Relaxed crystal structures

TaFe3 (Cmcm), no spin, relaxed in r2SCAN:
{"group": "Cmcm", "cell": {"a": 5.272, "b": 8.761, "c": 4.114}, "sites": [["Ta", "4c", 0, 0.1535, 0.25], ["Fe", "4c", 0, 0.6572, 0.25], ["Fe", "8g", 0.2312, 0.413, 0.25]]}

TaFe3 (R-3m), relaxed in r2SCAN:
{"group": "R-3m", "cell": {"a": 4.19, "c": 20.593}, "sites": [["Ta", "6c", 0, 0, 0.3783], ["Fe", "3a", 0, 0, 0], ["Fe", "3b", 0, 0, 0.5], ["Fe", "6c", 0, 0, 0.1261], ["Fe", "6c", 0, 0, 0.2457]]}

WFe3 (Cmcm), relaxed in r2SCAN:
{"group": "Cmcm", "cell": {"a": 5.839, "b": 8.284, "c": 4.141}, "sites": [["W", "4c", 0, 0.1306, 0.25], ["Fe", "4c", 0, 0.625, 0.25], ["Fe", "8g", 0.246, 0.378, 0.25]]}

TaFe3 (P4/mmm), relaxed in r2SCAN:
{"group": "P4/mmm", "cell": {"a": 4.088, "c": 3.065}, "sites": [["Ta", "1a", 0, 0, 0], ["Fe", "1c", 0.5, 0.5, 0], ["Fe", "2e", 0, 0.5, 0.5]]}

TaFe3 (I-42d), relaxed in r2SCAN:
{"group": "I-42d", "cell": {"a": 6.81, "c": 13.583}, "sites": [["Fe", "4a", 0, 0, 0], ["Ta", "4b", 0, 0, 0.5], ["Ta", "8d", 0.2394, 0.25, 0.125], ["Fe", "16e", 0.6263, 0.624, 0.3122], ["Fe", "16e", 0.8761, 0.8736, 0.3129]]}

HfFe3 (R-3m), relaxed in r2SCAN:
{"group": "R-3m", "cell": {"a": 4.931, "c": 23.842}, "sites": [["Hf", "3a", 0, 0, 0], ["Hf", "6c", 0, 0, 0.142], ["Fe", "3b", 0, 0, 0.5], ["Fe", "6c", 0, 0, 0.3331], ["Fe", "18h", 0.501, 0.499, 0.0836]]}

TaFe3 (P4/mmm), relaxed in r2SCAN:
{"group": "P4/mmm", "cell": {"a": 3.007, "c": 5.778}, "sites": [["Ta", "1a", 0, 0, 0], ["Fe", "1b", 0, 0, 0.5], ["Fe", "2h", 0.5, 0.5, 0.265]]}
